Relaxed structures from a DFT study of Al(CH3)2 adsorbed on Al-terminated θ-CuAl2(001)

They can include metastable forms and reference structures, such as a clean host or a free molecule. Learned potentials proposed many of the starting structures, and made any amorphous part.

A slab (Al65C2Cu24H6), relaxed in rev-vdW-DF2 with the first 48 atoms held:
97
Lattice="12.0884 0 0 0 12.0884 0 0 0 25" pbc="T T F"
Al 3.979 0.957 6
Al 10.023 0.957 6
Al 0.957 2.065 6
Al 7.001 2.065 6
Al 5.088 3.979 6
Al 11.132 3.979 6
Al 2.065 5.088 6
Al 8.11 5.088 6
Al 3.979 7.001 6
Al 10.023 7.001 6
Al 0.957 8.11 6
Al 7.001 8.11 6
Al 5.088 10.023 6
Al 11.132 10.023 6
Al 2.065 11.132 6
Al 8.11 11.132 6
Cu 0 0 7.218
Cu 6.044 0 7.218
Cu 3.022 3.022 7.218
Cu 9.066 3.022 7.218
Cu 0 6.044 7.218
Cu 6.044 6.044 7.218
Cu 3.022 9.066 7.218
Cu 9.066 9.066 7.218
Al 2.065 0.957 8.435
Al 8.11 0.957 8.435
Al 5.088 2.065 8.435
Al 11.132 2.065 8.435
Al 0.957 3.979 8.435
Al 7.001 3.979 8.435
Al 3.979 5.088 8.435
Al 10.023 5.088 8.435
Al 2.065 7.001 8.435
Al 8.11 7.001 8.435
Al 5.088 8.11 8.435
Al 11.132 8.11 8.435
Al 0.957 10.023 8.435
Al 7.001 10.023 8.435
Al 3.979 11.132 8.435
Al 10.023 11.132 8.435
Cu 0 0 9.653
Cu 6.044 0 9.653
Cu 3.022 3.022 9.653
Cu 9.066 3.022 9.653
Cu 0 6.044 9.653
Cu 6.044 6.044 9.653
Cu 3.022 9.066 9.653
Cu 9.066 9.066 9.653
Al 3.964 0.93 10.805
Al 10.032 0.948 10.825
Al 0.952 2.076 10.81
Al 6.994 2.086 10.824
Al 5.095 3.97 10.815
Al 11.143 3.971 10.819
Al 2.068 5.105 10.804
Al 8.123 5.101 10.816
Al 3.952 6.998 10.829
Al 10.016 7.001 10.822
Al 0.945 8.122 10.813
Al 6.993 8.143 10.777
Al 11.149 10.01 10.787
Al 5.078 10.055 10.847
Al 8.14 11.148 10.796
Al 2.074 11.108 10.902
Cu 0.034 0.002 12.141
Cu 6.096 0.035 12.105
Cu 3.022 3.043 12.101
Cu 9.071 3.022 12.132
Cu 6.035 6.036 12.117
Cu 12.064 6.051 12.118
Cu 9.066 9.066 12.1
Cu 3.009 9.071 12.188
Al 5.265 8.185 13.018
Al 2.159 0.947 13.058
Al 8.213 0.897 13.087
Al 5.084 2.083 13.116
Al 11.19 2.118 13.1
Al 6.949 3.932 13.095
Al 0.949 3.983 13.11
Al 3.921 5.132 13.089
Al 9.963 5.135 13.099
Al 2.027 6.958 13.147
Al 8.114 6.994 13.099
Al 11.18 8.184 13.061
Al 7.053 10.081 13.128
Al 10.052 11.103 13.115
Al 0.881 10.065 13.304
Al 4.149 11.25 13.265
Al 3.054 9.332 14.685
H 0.543 11.067 15.284
C 1.308 10.293 15.488
H 4.478 7.595 16.012
H 0.813 9.503 16.072
H 2.017 10.836 16.143
C 3.67 8.3 16.259
H 2.842 7.721 16.698
H 4.051 8.993 17.027

A slab (Al65C2Cu24H6), relaxed in rev-vdW-DF2 with the first 48 atoms held:
97
Lattice="12.0884 0 0 0 12.0884 0 0 0 25" pbc="T T F"
Al 3.979 0.957 6
Al 10.023 0.957 6
Al 0.957 2.065 6
Al 7.001 2.065 6
Al 5.088 3.979 6
Al 11.132 3.979 6
Al 2.065 5.088 6
Al 8.11 5.088 6
Al 3.979 7.001 6
Al 10.023 7.001 6
Al 0.957 8.11 6
Al 7.001 8.11 6
Al 5.088 10.023 6
Al 11.132 10.023 6
Al 2.065 11.132 6
Al 8.11 11.132 6
Cu 0 0 7.218
Cu 6.044 0 7.218
Cu 3.022 3.022 7.218
Cu 9.066 3.022 7.218
Cu 0 6.044 7.218
Cu 6.044 6.044 7.218
Cu 3.022 9.066 7.218
Cu 9.066 9.066 7.218
Al 2.065 0.957 8.435
Al 8.11 0.957 8.435
Al 5.088 2.065 8.435
Al 11.132 2.065 8.435
Al 0.957 3.979 8.435
Al 7.001 3.979 8.435
Al 3.979 5.088 8.435
Al 10.023 5.088 8.435
Al 2.065 7.001 8.435
Al 8.11 7.001 8.435
Al 5.088 8.11 8.435
Al 11.132 8.11 8.435
Al 0.957 10.023 8.435
Al 7.001 10.023 8.435
Al 3.979 11.132 8.435
Al 10.023 11.132 8.435
Cu 0 0 9.653
Cu 6.044 0 9.653
Cu 3.022 3.022 9.653
Cu 9.066 3.022 9.653
Cu 0 6.044 9.653
Cu 6.044 6.044 9.653
Cu 3.022 9.066 9.653
Cu 9.066 9.066 9.653
Al 3.976 0.935 10.802
Al 7.041 2.028 10.84
Al 0.949 2.075 10.825
Al 5.128 3.946 10.803
Al 11.141 3.971 10.825
Al 2.091 5.113 10.802
Al 8.119 5.1 10.804
Al 10.001 6.998 10.802
Al 6.999 8.134 10.786
Al 0.924 8.15 10.803
Al 5.113 10.021 10.786
Al 11.094 10.063 10.84
Al 2.078 11.141 10.804
Al 9.99 0.924 10.866
Al 3.987 7.009 10.86
Al 8.115 11.137 10.912
Cu 12.086 0.012 12.129
Cu 3.036 3.015 12.114
Cu 9.078 3.021 12.129
Cu 6.033 6.066 12.131
Cu 12.081 6.058 12.114
Cu 3.044 9.055 12.131
Cu 9.042 9.094 12.136
Cu 6.071 12.063 12.135
Al 5.316 8.338 13.027
Al 2.125 0.912 13.097
Al 5.087 2.08 13.098
Al 11.207 2.141 13.09
Al 0.968 3.99 13.112
Al 6.963 3.989 13.09
Al 3.94 5.111 13.095
Al 9.977 5.149 13.097
Al 2.088 6.963 13.095
Al 8.111 7.006 13.112
Al 11.147 8.11 13.098
Al 0.967 9.986 13.091
Al 3.982 11.134 13.111
Al 7.805 1.294 13.403
Al 10.36 10.827 13.404
Al 7.202 10.224 13.492
Al 8.857 11.88 15.228
C 7.3 10.325 15.64
H 6.216 10.502 15.739
H 7.492 9.245 15.753
H 7.709 10.753 16.581
H 10.276 1.216 16.819
C 9.504 0.447 16.979
H 8.699 0.907 17.573
H 9.959 11.733 17.582

A slab (Al65C2Cu24H6), relaxed in rev-vdW-DF2 with the first 48 atoms held:
97
Lattice="12.0884 0 0 0 12.0884 0 0 0 25" pbc="T T F"
Al 3.979 0.957 6
Al 10.023 0.957 6
Al 0.957 2.065 6
Al 7.001 2.065 6
Al 5.088 3.979 6
Al 11.132 3.979 6
Al 2.065 5.088 6
Al 8.11 5.088 6
Al 3.979 7.001 6
Al 10.023 7.001 6
Al 0.957 8.11 6
Al 7.001 8.11 6
Al 5.088 10.023 6
Al 11.132 10.023 6
Al 2.065 11.132 6
Al 8.11 11.132 6
Cu 0 0 7.218
Cu 6.044 0 7.218
Cu 3.022 3.022 7.218
Cu 9.066 3.022 7.218
Cu 0 6.044 7.218
Cu 6.044 6.044 7.218
Cu 3.022 9.066 7.218
Cu 9.066 9.066 7.218
Al 2.065 0.957 8.435
Al 8.11 0.957 8.435
Al 5.088 2.065 8.435
Al 11.132 2.065 8.435
Al 0.957 3.979 8.435
Al 7.001 3.979 8.435
Al 3.979 5.088 8.435
Al 10.023 5.088 8.435
Al 2.065 7.001 8.435
Al 8.11 7.001 8.435
Al 5.088 8.11 8.435
Al 11.132 8.11 8.435
Al 0.957 10.023 8.435
Al 7.001 10.023 8.435
Al 3.979 11.132 8.435
Al 10.023 11.132 8.435
Cu 0 0 9.653
Cu 6.044 0 9.653
Cu 3.022 3.022 9.653
Cu 9.066 3.022 9.653
Cu 0 6.044 9.653
Cu 6.044 6.044 9.653
Cu 3.022 9.066 9.653
Cu 9.066 9.066 9.653
Al 10.005 0.954 10.804
Al 0.946 2.07 10.809
Al 6.989 2.076 10.813
Al 5.101 3.961 10.787
Al 11.139 3.968 10.819
Al 2.075 5.079 10.825
Al 8.11 5.094 10.822
Al 3.962 6.97 10.796
Al 10.01 6.988 10.816
Al 0.936 8.116 10.824
Al 6.968 8.116 10.777
Al 5.056 10.031 10.845
Al 11.14 10.016 10.815
Al 2.092 11.146 10.805
Al 8.112 11.159 10.83
Al 4.001 0.948 10.902
Cu 12.066 0 12.101
Cu 3.021 2.988 12.141
Cu 9.059 3.046 12.118
Cu 0.001 6.039 12.132
Cu 6.045 6.044 12.1
Cu 2.987 9.014 12.105
Cu 9.074 9.076 12.117
Cu 6.038 0.012 12.187
Al 6.924 9.843 13.017
Al 2.071 0.866 13.059
Al 11.127 2.073 13.11
Al 0.904 3.92 13.1
Al 6.927 3.93 13.061
Al 4.008 5.058 13.116
Al 9.976 5.147 13.099
Al 2.126 6.897 13.087
Al 8.117 6.996 13.099
Al 5.028 8.056 13.128
Al 11.178 8.16 13.095
Al 0.938 10.025 13.116
Al 9.975 11.192 13.088
Al 8.149 0.999 13.153
Al 5.046 2.142 13.303
Al 3.858 10.967 13.258
Al 5.78 12.057 14.683
H 4.04 2.472 15.285
C 4.816 1.71 15.489
H 7.522 10.634 16.005
H 4.276 1 16.144
H 5.606 2.207 16.073
C 6.793 11.417 16.26
H 7.34 0.157 16.737
H 6.092 10.995 17

A slab (Al65C2Cu24H6), relaxed in rev-vdW-DF2 with the first 48 atoms held:
97
Lattice="12.0884 0 0 0 12.0884 0 0 0 25" pbc="T T F"
Al 3.979 0.957 6
Al 10.023 0.957 6
Al 0.957 2.065 6
Al 7.001 2.065 6
Al 5.088 3.979 6
Al 11.132 3.979 6
Al 2.065 5.088 6
Al 8.11 5.088 6
Al 3.979 7.001 6
Al 10.023 7.001 6
Al 0.957 8.11 6
Al 7.001 8.11 6
Al 5.088 10.023 6
Al 11.132 10.023 6
Al 2.065 11.132 6
Al 8.11 11.132 6
Cu 0 0 7.218
Cu 6.044 0 7.218
Cu 3.022 3.022 7.218
Cu 9.066 3.022 7.218
Cu 0 6.044 7.218
Cu 6.044 6.044 7.218
Cu 3.022 9.066 7.218
Cu 9.066 9.066 7.218
Al 2.065 0.957 8.435
Al 8.11 0.957 8.435
Al 5.088 2.065 8.435
Al 11.132 2.065 8.435
Al 0.957 3.979 8.435
Al 7.001 3.979 8.435
Al 3.979 5.088 8.435
Al 10.023 5.088 8.435
Al 2.065 7.001 8.435
Al 8.11 7.001 8.435
Al 5.088 8.11 8.435
Al 11.132 8.11 8.435
Al 0.957 10.023 8.435
Al 7.001 10.023 8.435
Al 3.979 11.132 8.435
Al 10.023 11.132 8.435
Cu 0 0 9.653
Cu 6.044 0 9.653
Cu 3.022 3.022 9.653
Cu 9.066 3.022 9.653
Cu 0 6.044 9.653
Cu 6.044 6.044 9.653
Cu 3.022 9.066 9.653
Cu 9.066 9.066 9.653
Al 3.964 0.929 10.805
Al 10.032 0.948 10.825
Al 0.952 2.076 10.81
Al 6.994 2.086 10.824
Al 5.095 3.971 10.815
Al 11.143 3.971 10.819
Al 2.067 5.105 10.804
Al 8.122 5.101 10.816
Al 3.952 6.998 10.83
Al 10.016 7 10.821
Al 0.946 8.122 10.813
Al 6.994 8.143 10.777
Al 11.149 10.01 10.787
Al 5.079 10.055 10.846
Al 8.14 11.149 10.795
Al 2.074 11.109 10.901
Cu 0.034 0.001 12.14
Cu 6.096 0.035 12.105
Cu 3.022 3.044 12.101
Cu 9.072 3.021 12.132
Cu 6.034 6.036 12.117
Cu 12.064 6.051 12.118
Cu 9.067 9.066 12.1
Cu 3.01 9.072 12.187
Al 5.267 8.187 13.017
Al 2.158 0.949 13.059
Al 8.213 0.897 13.087
Al 5.085 2.084 13.116
Al 11.19 2.117 13.101
Al 6.95 3.932 13.095
Al 0.948 3.983 13.11
Al 3.919 5.134 13.088
Al 9.964 5.134 13.1
Al 2.024 6.96 13.149
Al 8.114 6.994 13.099
Al 11.18 8.183 13.061
Al 7.055 10.082 13.128
Al 10.052 11.103 13.115
Al 0.88 10.064 13.303
Al 4.146 11.251 13.262
Al 3.053 9.327 14.682
H 0.554 11.073 15.285
C 1.309 10.291 15.488
H 4.479 7.59 16.006
H 0.806 9.503 16.068
H 2.023 10.823 16.146
C 3.682 8.305 16.257
H 2.854 7.739 16.713
H 4.08 9.002 17.012

A slab (Al65C2Cu24H6), relaxed in rev-vdW-DF2 with the first 48 atoms held:
97
Lattice="12.0884 0 0 0 12.0884 0 0 0 25" pbc="T T F"
Al 3.979 0.957 6
Al 10.023 0.957 6
Al 0.957 2.065 6
Al 7.001 2.065 6
Al 5.088 3.979 6
Al 11.132 3.979 6
Al 2.065 5.088 6
Al 8.11 5.088 6
Al 3.979 7.001 6
Al 10.023 7.001 6
Al 0.957 8.11 6
Al 7.001 8.11 6
Al 5.088 10.023 6
Al 11.132 10.023 6
Al 2.065 11.132 6
Al 8.11 11.132 6
Cu 0 0 7.218
Cu 6.044 0 7.218
Cu 3.022 3.022 7.218
Cu 9.066 3.022 7.218
Cu 0 6.044 7.218
Cu 6.044 6.044 7.218
Cu 3.022 9.066 7.218
Cu 9.066 9.066 7.218
Al 2.065 0.957 8.435
Al 8.11 0.957 8.435
Al 5.088 2.065 8.435
Al 11.132 2.065 8.435
Al 0.957 3.979 8.435
Al 7.001 3.979 8.435
Al 3.979 5.088 8.435
Al 10.023 5.088 8.435
Al 2.065 7.001 8.435
Al 8.11 7.001 8.435
Al 5.088 8.11 8.435
Al 11.132 8.11 8.435
Al 0.957 10.023 8.435
Al 7.001 10.023 8.435
Al 3.979 11.132 8.435
Al 10.023 11.132 8.435
Cu 0 0 9.653
Cu 6.044 0 9.653
Cu 3.022 3.022 9.653
Cu 9.066 3.022 9.653
Cu 0 6.044 9.653
Cu 6.044 6.044 9.653
Cu 3.022 9.066 9.653
Cu 9.066 9.066 9.653
Al 10.02 0.94 10.816
Al 4.011 0.989 10.846
Al 0.949 2.081 10.809
Al 11.139 3.963 10.809
Al 2.068 5.103 10.817
Al 8.079 5.056 10.843
Al 3.962 6.998 10.817
Al 9.986 6.964 10.807
Al 0.944 8.123 10.811
Al 6.985 8.117 10.809
Al 5.104 10.016 10.809
Al 11.145 10.01 10.811
Al 8.125 11.134 10.817
Al 2.103 11.169 10.806
Al 6.978 2.088 10.875
Al 5.11 3.956 10.875
Cu 0.023 0.004 12.122
Cu 6.069 0.006 12.125
Cu 3.028 3.047 12.125
Cu 9.06 2.996 12.124
Cu 6.018 6.038 12.124
Cu 12.064 6.04 12.123
Cu 9.062 9.042 12.123
Cu 3.026 9.09 12.122
Al 2.099 0.948 13.106
Al 8.2 0.866 13.087
Al 11.166 2.087 13.11
Al 0.922 3.957 13.11
Al 9.986 5.095 13.107
Al 3.888 5.177 13.088
Al 2.045 7.021 13.122
Al 8.117 6.964 13.107
Al 5.11 8.144 13.11
Al 11.161 8.139 13.089
Al 0.928 9.995 13.089
Al 6.979 9.989 13.11
Al 10.043 11.111 13.122
Al 3.97 11.166 13.107
Al 4.913 1.891 13.337
Al 7.154 4.131 13.315
Al 6.042 3.019 15.472
H 7.878 1.15 15.879
H 4.185 4.866 15.883
C 7.256 1.823 16.492
C 4.852 4.236 16.494
H 7.944 2.423 17.112
H 5.456 4.916 17.118
H 6.667 1.186 17.174
H 4.208 3.65 17.172

A slab (Al65C2Cu24H6), relaxed in rev-vdW-DF2 with the first 48 atoms held:
97
Lattice="12.0884 0 0 0 12.0884 0 0 0 25" pbc="T T F"
Al 3.979 0.957 6
Al 10.023 0.957 6
Al 0.957 2.065 6
Al 7.001 2.065 6
Al 5.088 3.979 6
Al 11.132 3.979 6
Al 2.065 5.088 6
Al 8.11 5.088 6
Al 3.979 7.001 6
Al 10.023 7.001 6
Al 0.957 8.11 6
Al 7.001 8.11 6
Al 5.088 10.023 6
Al 11.132 10.023 6
Al 2.065 11.132 6
Al 8.11 11.132 6
Cu 0 0 7.218
Cu 6.044 0 7.218
Cu 3.022 3.022 7.218
Cu 9.066 3.022 7.218
Cu 0 6.044 7.218
Cu 6.044 6.044 7.218
Cu 3.022 9.066 7.218
Cu 9.066 9.066 7.218
Al 2.065 0.957 8.435
Al 8.11 0.957 8.435
Al 5.088 2.065 8.435
Al 11.132 2.065 8.435
Al 0.957 3.979 8.435
Al 7.001 3.979 8.435
Al 3.979 5.088 8.435
Al 10.023 5.088 8.435
Al 2.065 7.001 8.435
Al 8.11 7.001 8.435
Al 5.088 8.11 8.435
Al 11.132 8.11 8.435
Al 0.957 10.023 8.435
Al 7.001 10.023 8.435
Al 3.979 11.132 8.435
Al 10.023 11.132 8.435
Cu 0 0 9.653
Cu 6.044 0 9.653
Cu 3.022 3.022 9.653
Cu 9.066 3.022 9.653
Cu 0 6.044 9.653
Cu 6.044 6.044 9.653
Cu 3.022 9.066 9.653
Cu 9.066 9.066 9.653
Al 3.952 0.929 10.793
Al 9.995 0.957 10.811
Al 0.939 2.07 10.821
Al 5.117 3.949 10.801
Al 11.141 3.963 10.816
Al 2.079 5.093 10.82
Al 8.137 5.114 10.793
Al 3.974 6.987 10.82
Al 10.023 7.007 10.816
Al 0.94 8.126 10.817
Al 6.997 8.127 10.821
Al 5.103 10.013 10.816
Al 11.125 10.03 10.844
Al 2.06 11.131 10.816
Al 8.109 11.159 10.812
Al 7.035 2.031 10.893
Cu 6.042 0.003 12.115
Cu 3.015 3.011 12.123
Cu 9.064 3.025 12.115
Cu 0.01 6.04 12.125
Cu 6.055 6.051 12.123
Cu 3.026 9.057 12.125
Cu 9.071 9.091 12.133
Cu 12.064 12.083 12.133
Al 2.083 0.91 13.102
Al 5.091 2.086 13.074
Al 11.123 2.081 13.126
Al 0.908 3.925 13.097
Al 6.979 3.974 13.074
Al 3.977 5.09 13.112
Al 10.002 5.116 13.099
Al 2.118 6.948 13.092
Al 8.157 6.983 13.102
Al 11.165 8.134 13.112
Al 5.141 8.158 13.097
Al 0.932 9.989 13.112
Al 6.985 10.031 13.126
Al 3.95 11.152 13.099
Al 9.862 11.293 13.053
Al 7.975 1.092 13.462
Al 6.712 2.352 15.419
H 4.779 0.591 15.888
H 8.457 4.302 15.883
C 5.22 1.462 16.395
C 7.593 3.85 16.394
H 4.406 2.172 16.619
H 6.877 4.655 16.626
H 5.623 1.113 17.362
H 7.953 3.446 17.357
